Relaxed structures: NiSb2 with Cu on 2 of 8 Ni sites and Ga on 3 of 16 Sb sites

The cell and atoms relaxed within their starting symmetry. The learned potential PET-MAD chose the sites of any additives.

The crystal (Cu2Ga3Ni6Sb13), relaxed in r2SCAN:
24
Lattice="8.1716 -0.0807 -0.0044 -1.6767 8.0093 -0.0007 -3.2516 -3.9659 7.5537" pbc="T T T"
Sb 5.722 3.424 0.023
Ni 3.245 3.976 0.002
Cu -0.002 0.005 0.087
Sb 5.691 0.554 0.083
Sb 0.803 7.399 0.054
Ni 4.103 -0.038 1.926
Ga 0.153 1.794 1.923
Sb 2.938 2.245 1.895
Ni -0.843 4.01 1.877
Sb 3.583 5.705 1.913
Ga -1.868 6.209 1.929
Sb 2.496 -0.603 3.74
Cu -0.024 0.014 3.662
Ga 5.706 0.491 3.728
Sb -2.438 3.369 3.736
Sb 0.749 4.529 3.74
Ni 3.25 3.972 3.77
Sb 5.146 -2.301 5.621
Sb -0.233 -1.712 5.638
Ni 4.094 -0.037 5.604
Sb 0.195 1.713 5.643
Sb 3.042 2.234 5.632
Ni -0.845 4.008 5.703
Sb -2.488 0.561 7.548
